Relaxed structures from a DFT study of CCCC adsorbed on Rh(211)

They can include metastable forms and reference structures, such as a clean host or a free molecule. Learned potentials proposed many of the starting structures, and made any amorphous part.

A slab (C4Rh72), relaxed in rev-vdW-DF2 with the first 36 atoms held:
76
Lattice="10.4379 0 0 -2.0876 10.227 0 0 0 22.5" pbc="T T F"
Rh 9.394 0.852 6
Rh 7.307 2.557 6
Rh 5.219 4.261 6
Rh 3.131 5.966 6
Rh 1.044 7.67 6
Rh -1.044 9.375 6
Rh 3.479 0 6.778
Rh 1.392 1.704 6.778
Rh -0.696 3.409 6.778
Rh 7.654 5.114 6.778
Rh 5.567 6.818 6.778
Rh 3.479 8.523 6.778
Rh 5.915 0.852 7.556
Rh 3.827 2.557 7.556
Rh 1.74 4.261 7.556
Rh -0.348 5.966 7.556
Rh 8.002 7.67 7.556
Rh 5.915 9.375 7.556
Rh 0 0 8.334
Rh 8.35 1.704 8.334
Rh 6.263 3.409 8.334
Rh 4.175 5.114 8.334
Rh 2.088 6.818 8.334
Rh 0 8.523 8.334
Rh 2.436 0.852 9.112
Rh 0.348 2.557 9.112
Rh 8.698 4.261 9.112
Rh 6.611 5.966 9.112
Rh 4.523 7.67 9.112
Rh 2.436 9.375 9.112
Rh 6.959 0 9.89
Rh 4.871 1.704 9.89
Rh 2.783 3.409 9.89
Rh 0.696 5.114 9.89
Rh -1.392 6.818 9.89
Rh 6.959 8.523 9.89
Rh 9.386 0.842 10.614
Rh 7.29 2.55 10.643
Rh 5.214 4.261 10.646
Rh 3.135 5.971 10.643
Rh 1.044 7.665 10.646
Rh -1.047 9.357 10.643
Rh 1.381 1.7 11.402
Rh 9.74 3.398 11.402
Rh 7.646 5.08 11.44
Rh 5.554 6.799 11.411
Rh 3.463 8.506 11.411
Rh 1.36 10.212 11.44
Rh 5.886 0.846 12.188
Rh 3.806 2.557 12.183
Rh 1.747 4.27 12.167
Rh -0.343 5.945 12.184
Rh 8.002 7.641 12.188
Rh 5.903 9.36 12.174
Rh 8.319 1.698 12.932
Rh 8.35 10.195 12.932
Rh 6.213 3.404 13.013
Rh 4.177 5.13 13.043
Rh 2.103 6.823 13.043
Rh 0.005 8.472 13.013
Rh 6.597 5.952 13.717
Rh 4.533 7.682 13.728
Rh 2.425 9.358 13.717
Rh 2.422 0.795 13.871
Rh 0.387 2.604 13.854
Rh 8.644 4.237 13.871
Rh 4.821 1.664 14.432
Rh 2.813 3.429 14.435
Rh 0.71 5.146 14.435
Rh 9.017 6.761 14.432
Rh 6.963 0.033 14.489
Rh 6.99 8.533 14.489
C 0.619 0.769 14.709
C 8.981 2.464 14.709
C 9.783 0.167 15.007
C 8.645 1.097 15.007

A slab (C4Rh72), relaxed in rev-vdW-DF2 with the first 36 atoms held:
76
Lattice="10.4379 0 0 -2.0876 10.227 0 0 0 22.5" pbc="T T F"
Rh 9.394 0.852 6
Rh 7.307 2.557 6
Rh 5.219 4.261 6
Rh 3.131 5.966 6
Rh 1.044 7.67 6
Rh -1.044 9.375 6
Rh 3.479 0 6.778
Rh 1.392 1.704 6.778
Rh -0.696 3.409 6.778
Rh 7.654 5.114 6.778
Rh 5.567 6.818 6.778
Rh 3.479 8.523 6.778
Rh 5.915 0.852 7.556
Rh 3.827 2.557 7.556
Rh 1.74 4.261 7.556
Rh -0.348 5.966 7.556
Rh 8.002 7.67 7.556
Rh 5.915 9.375 7.556
Rh 0 0 8.334
Rh 8.35 1.704 8.334
Rh 6.263 3.409 8.334
Rh 4.175 5.114 8.334
Rh 2.088 6.818 8.334
Rh 0 8.523 8.334
Rh 2.436 0.852 9.112
Rh 0.348 2.557 9.112
Rh 8.698 4.261 9.112
Rh 6.611 5.966 9.112
Rh 4.523 7.67 9.112
Rh 2.436 9.375 9.112
Rh 6.959 0 9.89
Rh 4.871 1.704 9.89
Rh 2.783 3.409 9.89
Rh 0.696 5.114 9.89
Rh -1.392 6.818 9.89
Rh 6.959 8.523 9.89
Rh 9.383 0.846 10.629
Rh 7.291 2.541 10.649
Rh 5.215 4.257 10.643
Rh 3.128 5.962 10.643
Rh 1.032 7.652 10.649
Rh -1.048 9.362 10.63
Rh 1.389 1.7 11.398
Rh 9.722 3.382 11.421
Rh 7.634 5.087 11.405
Rh 5.546 6.792 11.409
Rh 3.458 8.497 11.405
Rh 1.369 10.202 11.421
Rh 5.906 0.85 12.187
Rh 3.822 2.554 12.183
Rh 1.738 4.255 12.183
Rh -0.348 5.956 12.187
Rh 7.992 7.641 12.153
Rh 5.888 9.359 12.153
Rh 0.003 0.006 12.941
Rh 6.263 3.403 13.038
Rh 4.172 5.109 13.034
Rh 2.082 6.817 13.038
Rh 8.332 1.716 13.064
Rh 0.014 8.506 13.064
Rh 8.678 4.285 13.714
Rh 6.592 5.934 13.699
Rh 4.496 7.646 13.699
Rh 2.463 9.359 13.714
Rh 2.487 0.834 13.834
Rh 0.319 2.605 13.835
Rh 4.86 1.665 14.429
Rh 2.777 3.4 14.427
Rh 0.66 5.095 14.429
Rh 9.019 6.818 14.476
Rh 6.957 8.518 14.461
Rh 4.879 10.201 14.475
C 8.928 0.438 14.661
C -1.356 8.834 14.664
C 0.953 0.005 14.88
C -0.185 0.936 14.88

A slab (C4Rh72), relaxed in rev-vdW-DF2 with the first 36 atoms held:
76
Lattice="10.4379 0 0 -2.0876 10.227 0 0 0 22.5" pbc="T T F"
Rh 9.394 0.852 6
Rh 7.307 2.557 6
Rh 5.219 4.261 6
Rh 3.131 5.966 6
Rh 1.044 7.67 6
Rh -1.044 9.375 6
Rh 3.479 0 6.778
Rh 1.392 1.704 6.778
Rh -0.696 3.409 6.778
Rh 7.654 5.114 6.778
Rh 5.567 6.818 6.778
Rh 3.479 8.523 6.778
Rh 5.915 0.852 7.556
Rh 3.827 2.557 7.556
Rh 1.74 4.261 7.556
Rh -0.348 5.966 7.556
Rh 8.002 7.67 7.556
Rh 5.915 9.375 7.556
Rh 0 0 8.334
Rh 8.35 1.704 8.334
Rh 6.263 3.409 8.334
Rh 4.175 5.114 8.334
Rh 2.088 6.818 8.334
Rh 0 8.523 8.334
Rh 2.436 0.852 9.112
Rh 0.348 2.557 9.112
Rh 8.698 4.261 9.112
Rh 6.611 5.966 9.112
Rh 4.523 7.67 9.112
Rh 2.436 9.375 9.112
Rh 6.959 0 9.89
Rh 4.871 1.704 9.89
Rh 2.783 3.409 9.89
Rh 0.696 5.114 9.89
Rh -1.392 6.818 9.89
Rh 6.959 8.523 9.89
Rh 9.391 0.832 10.633
Rh 7.295 2.547 10.642
Rh 5.204 4.251 10.643
Rh 3.118 5.958 10.66
Rh 1.038 7.657 10.662
Rh -1.055 9.355 10.651
Rh 1.364 1.675 11.416
Rh 9.728 3.398 11.382
Rh 7.638 5.09 11.413
Rh 5.547 6.796 11.406
Rh 3.473 8.511 11.395
Rh 1.376 10.203 11.401
Rh 5.902 0.849 12.178
Rh 3.817 2.562 12.175
Rh 1.738 4.279 12.186
Rh -0.348 5.965 12.195
Rh 8.006 7.657 12.184
Rh 5.907 9.36 12.169
Rh 8.341 1.715 12.957
Rh 6.233 3.397 12.997
Rh 4.173 5.124 13.033
Rh -0.001 8.524 13.034
Rh 0.02 0.011 13.131
Rh 2.084 6.828 13.054
Rh 2.466 0.848 13.704
Rh 0.401 2.561 13.732
Rh 6.59 5.925 13.689
Rh 4.508 7.656 13.711
Rh 2.455 9.371 13.706
Rh 8.612 4.24 13.786
Rh 4.837 1.683 14.418
Rh 2.823 3.388 14.43
Rh 8.99 6.816 14.435
Rh 6.952 0.081 14.5
Rh 0.668 5.114 14.506
Rh 6.939 8.428 14.482
C 9.159 0.124 14.708
C 8.601 1.346 15.074
C 9.18 2.615 15.198
C -0.496 3.713 15.344
